Relaxed structures: Fdd2 Sr3P4(100) on Fddd Ag2SeO4(011)

2 cells of Sr3P4(100) on 2 of Ag2SeO4(011), with [001] along [100]; the film is strained by +2.1% and −4.5% in the plane and +1.2% along its normal. The learned potential PET-MAD placed the film on the substrate, for up to three pairs of terminations. DFT then relaxed up to 6 Å on each side of the interface, with the rest of the substrate held and the rest of the film rigid, and the same atoms of each slab alone.

The interface (48 Ag, 96 O, 56 P, 24 Se and 42 Sr atoms), relaxed in r2SCAN+rVV10:
266
Lattice="5.9573 0 0 0 16.5829 0 0 0 64" pbc="T T F"
O 0.469 3.708 7.324
O 0.989 7.856 7.323
O 0.469 11.999 7.324
O 0.989 16.147 7.323
Ag 2.938 0.35 7.834
Ag 4.484 4.503 7.84
Ag 2.938 8.642 7.834
Ag 4.484 12.794 7.84
O 4.939 1.056 8.396
O 2.476 5.207 8.385
O 4.939 9.347 8.396
O 2.476 13.498 8.385
Se 1.495 3.872 8.597
Se 5.93 8.019 8.604
Se 1.495 12.163 8.597
Se 5.93 16.31 8.604
O 2.473 2.545 8.752
O 4.957 6.689 8.771
O 2.473 10.836 8.752
O 4.957 14.98 8.771
O 0.647 4.029 10.024
O 0.832 8.184 10.024
O 0.647 12.32 10.024
O 0.832 16.476 10.024
Ag 4.545 2.665 10.121
Ag 2.879 6.81 10.121
Ag 4.545 10.956 10.121
Ag 2.879 15.102 10.121
Ag 1.508 1.816 11.184
Ag 5.94 5.958 11.185
Ag 1.508 10.108 11.184
Ag 5.94 14.249 11.185
O 3.529 0.468 11.332
O 3.917 4.615 11.331
O 3.529 8.76 11.332
O 3.917 12.907 11.331
O 5.404 1.95 12.521
O 2.043 6.096 12.521
O 5.404 10.242 12.521
O 2.043 14.388 12.521
Se 4.468 0.583 12.696
Se 2.979 4.729 12.696
Se 4.468 8.875 12.696
Se 2.979 13.02 12.696
O 2.043 3.361 12.871
O 5.404 7.507 12.871
O 2.043 11.653 12.871
O 5.404 15.798 12.871
O 3.532 0.706 14.069
O 3.914 4.852 14.069
O 3.532 8.997 14.069
O 3.914 13.143 14.069
Ag 0 3.542 14.171
Ag 1.489 7.688 14.171
Ag 0 11.834 14.171
Ag 1.489 15.98 14.171
Ag 2.979 2.66 15.269
Ag 4.468 6.806 15.269
Ag 2.979 10.951 15.269
Ag 4.468 15.097 15.269
O 0.936 1.351 15.371
O 0.554 5.497 15.371
O 0.936 9.642 15.371
O 0.554 13.788 15.371
O 5.022 2.841 16.57
O 2.425 6.987 16.57
O 5.022 11.133 16.57
O 2.425 15.278 16.57
Se 0 1.474 16.745
Se 1.489 5.619 16.745
Se 0 9.765 16.745
Se 1.489 13.911 16.745
O 5.022 0.106 16.919
O 2.425 4.252 16.919
O 5.022 8.398 16.919
O 2.425 12.543 16.919
O 0.936 1.597 18.118
O 0.554 5.742 18.118
O 0.936 9.888 18.118
O 0.554 14.034 18.118
Ag 2.979 0.287 18.22
Ag 4.468 4.433 18.22
Ag 2.979 8.579 18.22
Ag 4.468 12.725 18.22
Ag 1.489 3.551 19.318
Ag 0 7.697 19.318
Ag 1.489 11.842 19.318
Ag 0 15.988 19.318
O 3.532 2.241 19.42
O 3.914 6.387 19.42
O 3.532 10.533 19.42
O 3.914 14.679 19.42
O 5.404 3.732 20.619
O 2.043 7.878 20.619
O 5.404 12.023 20.619
O 2.043 16.169 20.619
Se 4.468 2.364 20.794
Se 2.979 6.51 20.794
Se 4.468 10.656 20.794
Se 2.979 14.802 20.794
O 5.404 0.997 20.968
O 2.043 5.143 20.968
O 5.404 9.288 20.968
O 2.043 13.434 20.968
O 3.532 2.487 22.167
O 3.914 6.633 22.167
O 3.532 10.779 22.167
O 3.914 14.924 22.167
Ag 1.489 1.178 22.269
Ag 0 5.324 22.269
Ag 1.489 9.47 22.269
Ag 0 13.615 22.269
Ag 4.468 0.296 23.367
Ag 2.979 4.441 23.367
Ag 4.468 8.587 23.367
Ag 2.979 12.733 23.367
O 0.936 3.132 23.469
O 0.554 7.278 23.469
O 0.936 11.424 23.469
O 0.554 15.569 23.469
O 2.425 0.477 24.667
O 5.022 4.623 24.667
O 2.425 8.768 24.667
O 5.022 12.914 24.667
Se 0 3.255 24.842
Se 1.489 7.401 24.842
Se 0 11.546 24.842
Se 1.489 15.692 24.842
O 5.022 1.888 25.017
O 2.425 6.033 25.017
O 5.022 10.179 25.017
O 2.425 14.325 25.017
Ag 4.426 14.787 26.088
O 0.957 3.304 26.185
O 0.568 7.556 26.22
O 0.982 11.67 26.18
O 0.472 15.833 26.162
Ag 2.972 2.057 26.297
Ag 4.488 6.393 26.259
Ag 3.062 10.186 26.398
O 3.972 3.983 27.158
Ag 5.491 1.162 27.287
Ag 1.831 5.157 27.253
Ag 0.36 9.484 27.544
Ag 1.024 13.284 27.909
O 2.329 15.338 28.225
O 1.73 1.404 28.317
O 5.785 5.542 28.332
O 4.139 8.688 28.309
O 4.964 11.35 28.356
O 2.325 10.926 28.508
Se 4.598 4.332 28.696
O 2.936 6.414 28.934
Ag 4.984 14.783 28.937
O 5.547 2.909 29.024
Se 2.42 0.122 29.093
O 4.065 0.415 29.182
Se 3.633 11.594 29.305
O 3.289 13.182 29.432
Se 3.307 7.917 29.489
Ag 1.636 3.462 29.697
O 1.849 8.619 29.947
Ag 0.681 11.276 30.191
Ag 0.866 6.109 30.261
P 0.525 13.664 30.622
O 1.799 0.136 30.653
O 3.791 10.914 30.839
Sr 5.351 1.268 30.941
O 4.165 7.857 30.93
P 3.306 3.982 31.319
P 4.99 14.847 31.816
O 3.552 2.512 31.949
Sr 2.383 9.284 32.344
P 1.825 5.395 32.372
Sr 2.151 14.966 32.634
Sr 4.867 6.226 32.729
Sr 5.034 12.066 32.96
Sr 1.72 2.513 33.436
P 5.241 15.043 34.014
P 2.04 11.957 34.09
P 2.051 6.644 34.198
P 5.172 3.844 34.526
P 3.733 8.053 34.796
P 0.841 16.416 34.917
P 0.61 10.803 35.348
P 3.694 2.58 35.496
Sr 0.609 7.958 36.385
Sr 3.737 16.275 36.351
Sr 3.579 10.751 36.453
Sr 0.75 13.682 36.461
Sr 3.623 5.433 36.573
Sr 0.662 2.507 36.709
P 3.629 2.502 37.693
P 0.65 10.794 37.693
P 0.592 5.336 37.921
P 3.571 13.627 37.921
P 5.059 1.192 38.774
P 2.08 9.484 38.774
P 5.122 6.66 38.992
P 2.144 14.951 38.992
Sr 2.155 1.235 40.08
Sr 5.133 9.527 40.08
Sr 5.13 3.849 40.223
Sr 2.118 6.683 40.152
Sr 2.151 12.14 40.223
Sr 5.097 14.975 40.152
P 5.119 6.723 41.298
P 2.14 15.014 41.298
P 2.08 3.886 41.528
P 5.058 12.178 41.528
P 0.595 8.026 42.388
P 3.574 16.318 42.388
P 0.65 2.568 42.612
P 3.628 10.86 42.612
Sr 3.646 7.988 43.684
Sr 0.667 16.279 43.684
Sr 3.601 2.54 43.762
Sr 0.664 5.374 43.84
Sr 0.622 10.831 43.762
Sr 3.643 13.666 43.84
P 0.65 2.502 44.913
P 3.629 10.794 44.913
P 3.571 5.336 45.142
P 0.592 13.627 45.142
P 2.08 1.192 45.995
P 5.059 9.484 45.995
P 2.144 6.66 46.213
P 5.122 14.951 46.213
Sr 5.133 1.235 47.301
Sr 2.155 9.527 47.301
Sr 2.151 3.849 47.444
Sr 5.097 6.683 47.373
Sr 5.13 12.14 47.444
Sr 2.118 14.975 47.373
P 2.14 6.723 48.519
P 5.119 15.014 48.519
P 5.058 3.886 48.749
P 2.08 12.178 48.749
P 3.574 8.026 49.609
P 0.595 16.318 49.609
P 3.628 2.568 49.834
P 0.65 10.86 49.834
Sr 0.619 2.579 50.941
Sr 0.712 7.891 50.91
Sr 3.598 10.871 50.941
Sr 3.691 16.183 50.91
Sr 3.595 5.396 51.053
Sr 0.617 13.687 51.053
P 3.598 2.508 52.065
P 0.619 10.799 52.065
P 1.069 5.117 52.869
P 4.048 13.409 52.869
P 4.972 1.19 53.2
P 1.994 9.481 53.2
P 5.286 6.503 53.27
P 2.308 14.795 53.27
Sr 1.877 1.096 54.083
Sr 4.856 9.388 54.083
Sr 4.768 3.911 54.51
Sr 1.79 12.203 54.51
Sr 1.701 7.126 55.212
Sr 4.679 15.418 55.212
P 4.675 6.616 55.504
P 1.696 14.907 55.504
P 2.334 0.01 56.685
P 5.313 8.301 56.685

The strained slab of Fdd2 Sr3P4(100) alone (56 P and 42 Sr atoms), relaxed in r2SCAN+rVV10:
98
Lattice="5.9573 0 0 0 16.5829 0 0 0 40.32" pbc="T T F"
P 2.32 4.994 7.229
P 5.298 13.286 7.229
P 1.741 6.747 8.329
P 4.72 15.038 8.329
Sr 4.677 6.246 8.683
Sr 1.698 14.537 8.683
Sr 4.8 1.156 9.357
Sr 1.821 9.447 9.357
Sr 1.887 3.987 9.841
Sr 4.865 12.278 9.841
P 2.238 6.832 10.586
P 5.216 15.124 10.586
P 4.969 3.859 10.692
P 1.99 12.151 10.692
P 3.983 8.197 11.095
P 1.004 16.488 11.095
P 3.608 2.536 11.844
P 0.629 10.827 11.844
Sr 0.641 7.95 12.829
Sr 3.62 16.242 12.829
Sr 0.622 2.462 12.94
Sr 3.601 10.754 12.94
Sr 3.703 5.476 12.951
Sr 0.724 13.768 12.951
P 3.643 2.495 14.088
P 0.665 10.787 14.088
P 0.607 5.329 14.317
P 3.585 13.62 14.317
P 5.073 1.185 15.17
P 2.095 9.477 15.17
P 5.137 6.653 15.388
P 2.158 14.944 15.388
Sr 2.169 1.228 16.476
Sr 2.133 6.676 16.548
Sr 5.148 9.52 16.476
Sr 5.111 14.968 16.548
Sr 5.144 3.842 16.619
Sr 2.166 12.133 16.619
P 5.133 6.716 17.694
P 2.154 15.007 17.694
P 2.094 3.879 17.924
P 5.073 12.171 17.924
P 0.61 8.02 18.784
P 3.589 16.311 18.784
P 0.664 2.561 19.008
P 3.643 10.853 19.008
Sr 3.66 7.981 20.079
Sr 0.681 16.272 20.079
Sr 3.615 2.533 20.158
Sr 0.679 5.367 20.236
Sr 0.637 10.824 20.158
Sr 3.657 13.659 20.236
P 0.665 2.495 21.309
P 3.643 10.787 21.309
P 3.585 5.329 21.538
P 0.607 13.62 21.538
P 2.095 1.185 22.391
P 5.073 9.477 22.391
P 2.158 6.653 22.609
P 5.137 14.944 22.609
Sr 5.148 1.228 23.697
Sr 2.169 9.52 23.697
Sr 2.166 3.842 23.84
Sr 5.111 6.676 23.769
Sr 5.144 12.133 23.84
Sr 2.133 14.968 23.769
P 2.154 6.716 24.915
P 5.133 15.007 24.915
P 5.073 3.879 25.145
P 2.094 12.171 25.145
P 3.589 8.02 26.005
P 0.61 16.311 26.005
P 3.643 2.561 26.229
P 0.664 10.853 26.229
Sr 0.633 2.573 27.337
Sr 0.727 7.884 27.305
Sr 3.612 10.864 27.337
Sr 3.705 16.176 27.305
Sr 3.61 5.389 27.448
Sr 0.631 13.68 27.448
P 3.612 2.501 28.461
P 0.634 10.792 28.461
P 1.083 5.11 29.265
P 4.062 13.402 29.265
P 4.987 1.183 29.596
P 2.008 9.474 29.596
P 5.301 6.496 29.666
P 2.322 14.788 29.666
Sr 1.892 1.089 30.479
Sr 4.87 9.381 30.479
Sr 4.783 3.904 30.906
Sr 1.804 12.196 30.906
Sr 1.715 7.119 31.608
Sr 4.694 15.411 31.608
P 4.69 6.609 31.9
P 1.711 14.9 31.9
P 2.348 0.003 33.081
P 5.327 8.294 33.081
